Relaxed structures from a DFT study of AlH(hfac) adsorbed on Ru(0001)

They can include metastable forms and reference structures, such as a clean host or a free molecule. Learned potentials proposed many of the starting structures, and made any amorphous part.

A slab (AlC5F6H2O2Ru100), relaxed in rev-vdW-DF2 with the first 50 atoms held:
116
Lattice="13.5531 0 0 -6.7765 11.7373 0 0 0 25" pbc="T T F"
Ru 0 1.565 6
Ru 2.711 1.565 6
Ru 5.421 1.565 6
Ru 8.132 1.565 6
Ru 10.842 1.565 6
Ru -1.355 3.912 6
Ru 1.355 3.912 6
Ru 4.066 3.912 6
Ru 6.777 3.912 6
Ru 9.487 3.912 6
Ru -2.711 6.26 6
Ru 0 6.26 6
Ru 2.711 6.26 6
Ru 5.421 6.26 6
Ru 8.132 6.26 6
Ru -4.066 8.607 6
Ru -1.355 8.607 6
Ru 1.355 8.607 6
Ru 4.066 8.607 6
Ru 6.776 8.607 6
Ru -5.421 10.955 6
Ru -2.711 10.955 6
Ru 0 10.955 6
Ru 2.711 10.955 6
Ru 5.421 10.955 6
Ru 1.355 0.782 8.138
Ru 4.066 0.782 8.138
Ru 6.777 0.782 8.138
Ru 9.487 0.782 8.138
Ru 12.198 0.782 8.138
Ru 0 3.13 8.138
Ru 2.711 3.13 8.138
Ru 5.421 3.13 8.138
Ru 8.132 3.13 8.138
Ru 10.843 3.13 8.138
Ru -1.355 5.477 8.138
Ru 1.355 5.477 8.138
Ru 4.066 5.477 8.138
Ru 6.777 5.477 8.138
Ru 9.487 5.477 8.138
Ru -2.711 7.825 8.138
Ru 0 7.825 8.138
Ru 2.711 7.825 8.138
Ru 5.421 7.825 8.138
Ru 8.132 7.825 8.138
Ru -4.066 10.172 8.138
Ru -1.355 10.172 8.138
Ru 1.355 10.172 8.138
Ru 4.066 10.172 8.138
Ru 6.777 10.172 8.138
Ru 2.735 10.98 10.234
Ru 0.002 1.57 10.273
Ru 2.713 1.563 10.283
Ru 5.42 1.568 10.282
Ru 8.126 1.567 10.275
Ru 10.846 1.571 10.276
Ru -1.356 3.914 10.279
Ru 1.357 3.911 10.283
Ru 4.072 3.912 10.287
Ru 6.775 3.908 10.272
Ru 9.479 3.91 10.282
Ru -2.712 6.258 10.272
Ru 0.003 6.263 10.276
Ru 2.71 6.265 10.263
Ru 5.415 6.263 10.276
Ru 8.127 6.261 10.27
Ru -4.077 8.605 10.275
Ru -1.361 8.598 10.275
Ru 1.353 8.571 10.258
Ru 4.053 8.595 10.279
Ru 6.774 8.61 10.281
Ru -0.013 10.949 10.281
Ru -5.42 10.955 10.274
Ru -2.7 10.962 10.287
Ru 5.436 10.959 10.275
Ru 1.359 0.782 12.339
Ru 4.04 0.793 12.346
Ru 9.532 0.814 12.322
Ru 12.201 0.788 12.337
Ru 0.005 3.135 12.34
Ru 2.712 3.131 12.341
Ru 8.144 3.146 12.341
Ru 10.845 3.135 12.338
Ru 5.405 3.161 12.345
Ru -1.367 5.446 12.335
Ru 1.36 5.446 12.331
Ru 4.063 5.481 12.343
Ru 6.773 5.479 12.341
Ru 9.47 5.463 12.332
Ru -2.768 7.809 12.33
Ru 5.424 7.817 12.341
Ru 8.104 7.823 12.335
Ru -4.084 10.181 12.331
Ru 1.479 10.172 12.25
Ru 4.119 10.205 12.315
Ru 6.791 10.175 12.34
Ru -1.437 10.126 12.369
Ru 6.769 0.842 12.48
Ru -0.057 7.767 12.492
Ru 2.698 7.887 12.452
H 6.844 0.994 14.237
Al 0.224 10.938 14.278
C 2.059 8.633 14.436
O 1.794 10.043 14.394
C 0.836 7.811 14.518
C -0.528 8.286 14.55
O -0.921 9.634 14.666
H 0.99 6.814 14.943
F -2.797 7.692 15.007
F -1.278 6.133 15.296
C -1.498 7.468 15.383
F 4.195 9.092 15.409
C 3.047 8.394 15.57
F 3.364 7.083 15.692
F -1.42 7.802 16.691
F 2.515 8.788 16.766

A slab (AlC5F6H2O2Ru100), relaxed in rev-vdW-DF2 with the first 50 atoms held:
116
Lattice="13.5531 0 0 -6.7765 11.7373 0 0 0 25" pbc="T T F"
Ru 0 1.565 6
Ru 2.711 1.565 6
Ru 5.421 1.565 6
Ru 8.132 1.565 6
Ru 10.842 1.565 6
Ru -1.355 3.912 6
Ru 1.355 3.912 6
Ru 4.066 3.912 6
Ru 6.777 3.912 6
Ru 9.487 3.912 6
Ru -2.711 6.26 6
Ru 0 6.26 6
Ru 2.711 6.26 6
Ru 5.421 6.26 6
Ru 8.132 6.26 6
Ru -4.066 8.607 6
Ru -1.355 8.607 6
Ru 1.355 8.607 6
Ru 4.066 8.607 6
Ru 6.776 8.607 6
Ru -5.421 10.955 6
Ru -2.711 10.955 6
Ru 0 10.955 6
Ru 2.711 10.955 6
Ru 5.421 10.955 6
Ru 1.355 0.782 8.138
Ru 4.066 0.782 8.138
Ru 6.777 0.782 8.138
Ru 9.487 0.782 8.138
Ru 12.198 0.782 8.138
Ru 0 3.13 8.138
Ru 2.711 3.13 8.138
Ru 5.421 3.13 8.138
Ru 8.132 3.13 8.138
Ru 10.843 3.13 8.138
Ru -1.355 5.477 8.138
Ru 1.355 5.477 8.138
Ru 4.066 5.477 8.138
Ru 6.777 5.477 8.138
Ru 9.487 5.477 8.138
Ru -2.711 7.825 8.138
Ru 0 7.825 8.138
Ru 2.711 7.825 8.138
Ru 5.421 7.825 8.138
Ru 8.132 7.825 8.138
Ru -4.066 10.172 8.138
Ru -1.355 10.172 8.138
Ru 1.355 10.172 8.138
Ru 4.066 10.172 8.138
Ru 6.777 10.172 8.138
Ru 5.431 10.934 10.247
Ru 0.01 1.567 10.277
Ru 2.716 1.571 10.272
Ru 5.422 1.565 10.276
Ru 8.129 1.567 10.277
Ru 10.823 1.587 10.264
Ru -1.352 3.912 10.293
Ru 1.352 3.914 10.282
Ru 4.077 3.923 10.278
Ru 6.776 3.914 10.276
Ru 9.485 3.919 10.257
Ru -2.71 6.256 10.28
Ru -0.001 6.263 10.277
Ru 2.706 6.258 10.276
Ru 5.42 6.261 10.281
Ru 8.131 6.264 10.279
Ru -4.067 8.607 10.283
Ru -1.353 8.608 10.273
Ru 1.349 8.609 10.274
Ru 4.066 8.605 10.28
Ru 6.78 8.616 10.27
Ru -5.415 10.948 10.262
Ru -2.717 10.961 10.277
Ru 0 10.952 10.272
Ru 2.703 10.951 10.272
Ru 12.13 0.738 12.276
Ru 4.103 0.774 12.333
Ru 6.777 0.777 12.339
Ru 9.443 0.798 12.329
Ru 5.449 3.136 12.333
Ru 8.138 3.129 12.339
Ru 2.755 3.167 12.328
Ru -1.364 5.492 12.348
Ru 1.351 5.5 12.334
Ru 4.079 5.506 12.335
Ru 6.781 5.479 12.339
Ru 9.487 5.48 12.34
Ru -2.703 7.822 12.339
Ru -0.003 7.826 12.344
Ru 2.697 7.816 12.338
Ru 5.418 7.818 12.335
Ru 8.134 7.827 12.342
Ru -4.039 10.14 12.338
Ru 4.036 10.137 12.324
Ru -1.362 10.173 12.337
Ru 1.352 10.174 12.341
Ru 1.416 0.819 12.441
Ru 0.005 3.126 12.397
Ru 10.831 3.139 12.38
Ru 6.755 10.219 12.427
O 12.102 0.314 14.351
C 6.417 11.144 14.407
C 0.947 0.075 14.5
C 1.178 1.5 14.487
O 0.196 2.49 14.537
Al 11.939 2.152 14.601
F 2.814 3.202 14.884
H -5.03 11.209 14.938
F 3.417 1.125 15.277
C 2.36 1.973 15.316
F 4.979 9.477 15.343
C 6.144 10.145 15.526
F 7.139 9.233 15.639
H 11.261 2.56 15.969
F 2.018 2.134 16.609
F 6.045 10.78 16.727

A slab (AlC5F6H2O2Ru100), relaxed in rev-vdW-DF2 with the first 50 atoms held:
116
Lattice="13.5531 0 0 -6.7765 11.7373 0 0 0 25" pbc="T T F"
Ru 0 1.565 6
Ru 2.711 1.565 6
Ru 5.421 1.565 6
Ru 8.132 1.565 6
Ru 10.842 1.565 6
Ru -1.355 3.912 6
Ru 1.355 3.912 6
Ru 4.066 3.912 6
Ru 6.777 3.912 6
Ru 9.487 3.912 6
Ru -2.711 6.26 6
Ru 0 6.26 6
Ru 2.711 6.26 6
Ru 5.421 6.26 6
Ru 8.132 6.26 6
Ru -4.066 8.607 6
Ru -1.355 8.607 6
Ru 1.355 8.607 6
Ru 4.066 8.607 6
Ru 6.776 8.607 6
Ru -5.421 10.955 6
Ru -2.711 10.955 6
Ru 0 10.955 6
Ru 2.711 10.955 6
Ru 5.421 10.955 6
Ru 1.355 0.782 8.138
Ru 4.066 0.782 8.138
Ru 6.777 0.782 8.138
Ru 9.487 0.782 8.138
Ru 12.198 0.782 8.138
Ru 0 3.13 8.138
Ru 2.711 3.13 8.138
Ru 5.421 3.13 8.138
Ru 8.132 3.13 8.138
Ru 10.843 3.13 8.138
Ru -1.355 5.477 8.138
Ru 1.355 5.477 8.138
Ru 4.066 5.477 8.138
Ru 6.777 5.477 8.138
Ru 9.487 5.477 8.138
Ru -2.711 7.825 8.138
Ru 0 7.825 8.138
Ru 2.711 7.825 8.138
Ru 5.421 7.825 8.138
Ru 8.132 7.825 8.138
Ru -4.066 10.172 8.138
Ru -1.355 10.172 8.138
Ru 1.355 10.172 8.138
Ru 4.066 10.172 8.138
Ru 6.777 10.172 8.138
Ru -0.005 1.577 10.269
Ru 2.719 1.584 10.28
Ru 5.432 1.575 10.268
Ru 8.132 1.572 10.277
Ru 10.843 1.562 10.278
Ru -1.36 3.915 10.279
Ru 1.348 3.9 10.277
Ru 4.071 3.908 10.293
Ru 6.764 3.904 10.289
Ru 9.485 3.912 10.28
Ru -2.71 6.258 10.272
Ru -0.009 6.268 10.276
Ru 2.709 6.264 10.273
Ru 5.433 6.26 10.273
Ru 8.13 6.256 10.279
Ru -4.066 8.604 10.277
Ru -1.351 8.609 10.278
Ru 1.355 8.61 10.273
Ru 4.063 8.611 10.266
Ru 6.774 8.611 10.278
Ru -5.419 10.944 10.26
Ru -2.722 10.946 10.267
Ru 0.002 10.954 10.27
Ru 2.71 10.954 10.268
Ru 5.423 10.957 10.264
Ru 4.127 0.748 12.325
Ru 6.822 0.758 12.328
Ru 9.502 0.78 12.332
Ru 12.17 0.79 12.332
Ru -0.031 3.134 12.34
Ru 8.157 3.142 12.343
Ru 10.84 3.128 12.342
Ru -1.365 5.478 12.333
Ru 1.314 5.502 12.329
Ru 4.09 5.532 12.32
Ru 6.799 5.495 12.337
Ru 9.493 5.479 12.339
Ru -2.709 7.824 12.336
Ru -0.004 7.841 12.338
Ru 5.434 7.844 12.328
Ru 8.129 7.818 12.338
Ru 2.704 7.855 12.319
Ru -4.059 10.127 12.33
Ru -1.358 10.146 12.324
Ru 6.765 10.146 12.331
Ru 1.361 10.166 12.332
Ru 4.067 10.173 12.336
Ru 1.283 0.718 12.41
Ru 2.708 3.273 12.449
Ru 5.435 3.118 12.562
H 1.061 0.354 14.079
Al 2.488 1.462 14.34
O 4.285 1.05 14.464
C 5.151 2.158 14.53
C 4.622 3.488 14.6
C 3.128 3.679 14.645
F 3.641 6.026 14.779
F 1.515 5.456 14.942
F 6.968 0.673 14.96
H 5.251 4.229 15.105
C 2.783 5.038 15.238
C 6.333 1.808 15.409
O 2.429 2.761 15.489
F 7.256 2.793 15.465
F 2.894 5.06 16.573
F 5.94 1.543 16.673

A slab (AlC5F6H2O2Ru100), relaxed in rev-vdW-DF2 with the first 50 atoms held:
116
Lattice="13.5531 0 0 -6.7765 11.7373 0 0 0 25" pbc="T T F"
Ru 0 1.565 6
Ru 2.711 1.565 6
Ru 5.421 1.565 6
Ru 8.132 1.565 6
Ru 10.842 1.565 6
Ru -1.355 3.912 6
Ru 1.355 3.912 6
Ru 4.066 3.912 6
Ru 6.777 3.912 6
Ru 9.487 3.912 6
Ru -2.711 6.26 6
Ru 0 6.26 6
Ru 2.711 6.26 6
Ru 5.421 6.26 6
Ru 8.132 6.26 6
Ru -4.066 8.607 6
Ru -1.355 8.607 6
Ru 1.355 8.607 6
Ru 4.066 8.607 6
Ru 6.776 8.607 6
Ru -5.421 10.955 6
Ru -2.711 10.955 6
Ru 0 10.955 6
Ru 2.711 10.955 6
Ru 5.421 10.955 6
Ru 1.355 0.782 8.138
Ru 4.066 0.782 8.138
Ru 6.777 0.782 8.138
Ru 9.487 0.782 8.138
Ru 12.198 0.782 8.138
Ru 0 3.13 8.138
Ru 2.711 3.13 8.138
Ru 5.421 3.13 8.138
Ru 8.132 3.13 8.138
Ru 10.843 3.13 8.138
Ru -1.355 5.477 8.138
Ru 1.355 5.477 8.138
Ru 4.066 5.477 8.138
Ru 6.777 5.477 8.138
Ru 9.487 5.477 8.138
Ru -2.711 7.825 8.138
Ru 0 7.825 8.138
Ru 2.711 7.825 8.138
Ru 5.421 7.825 8.138
Ru 8.132 7.825 8.138
Ru -4.066 10.172 8.138
Ru -1.355 10.172 8.138
Ru 1.355 10.172 8.138
Ru 4.066 10.172 8.138
Ru 6.777 10.172 8.138
Ru 6.75 3.941 10.231
Ru 8.129 1.539 10.262
Ru -0.001 1.559 10.281
Ru 2.707 1.559 10.273
Ru 5.418 1.558 10.276
Ru 10.847 1.571 10.304
Ru -1.351 3.915 10.27
Ru 1.354 3.909 10.273
Ru 4.058 3.915 10.275
Ru 9.493 3.926 10.272
Ru -2.706 6.259 10.273
Ru 0.014 6.262 10.278
Ru 2.711 6.259 10.279
Ru 5.428 6.26 10.271
Ru 8.128 6.265 10.262
Ru -4.066 8.597 10.279
Ru -1.358 8.603 10.275
Ru 1.354 8.611 10.283
Ru 4.069 8.61 10.286
Ru 6.777 8.603 10.281
Ru -5.418 10.955 10.273
Ru -2.716 10.954 10.271
Ru 0.003 10.959 10.274
Ru 2.717 10.952 10.271
Ru 5.414 10.961 10.277
Ru 8.025 3.119 12.245
Ru 6.742 0.737 12.329
Ru 1.354 0.777 12.343
Ru 4.069 0.777 12.339
Ru 12.239 0.764 12.35
Ru 0.021 3.122 12.332
Ru 2.7 3.118 12.338
Ru 5.364 3.124 12.318
Ru -1.301 5.492 12.325
Ru 1.386 5.471 12.336
Ru 4.059 5.478 12.336
Ru 0.017 7.84 12.332
Ru 2.714 7.82 12.341
Ru 5.428 7.82 12.341
Ru -2.703 7.852 12.336
Ru 8.114 7.854 12.339
Ru 4.085 10.143 12.344
Ru -4.067 10.161 12.338
Ru -1.36 10.167 12.337
Ru 1.343 10.156 12.34
Ru 6.783 10.171 12.339
Ru 10.896 3.155 12.361
Ru 6.808 5.428 12.444
Ru 9.499 0.728 12.487
Ru 9.563 5.493 12.484
H 9.517 0.543 14.238
Al 9.243 2.333 14.305
O 7.685 3.249 14.394
C 7.446 4.666 14.43
C 10.034 4.971 14.544
C 8.679 5.468 14.524
O 10.413 3.619 14.675
H 8.537 6.466 14.95
F -1.241 5.564 14.974
F -2.757 7.121 15.292
F 5.291 4.244 15.381
C -2.537 5.786 15.368
C 6.45 4.921 15.556
F 6.158 6.236 15.679
F -2.598 5.444 16.674
F 6.962 4.512 16.755
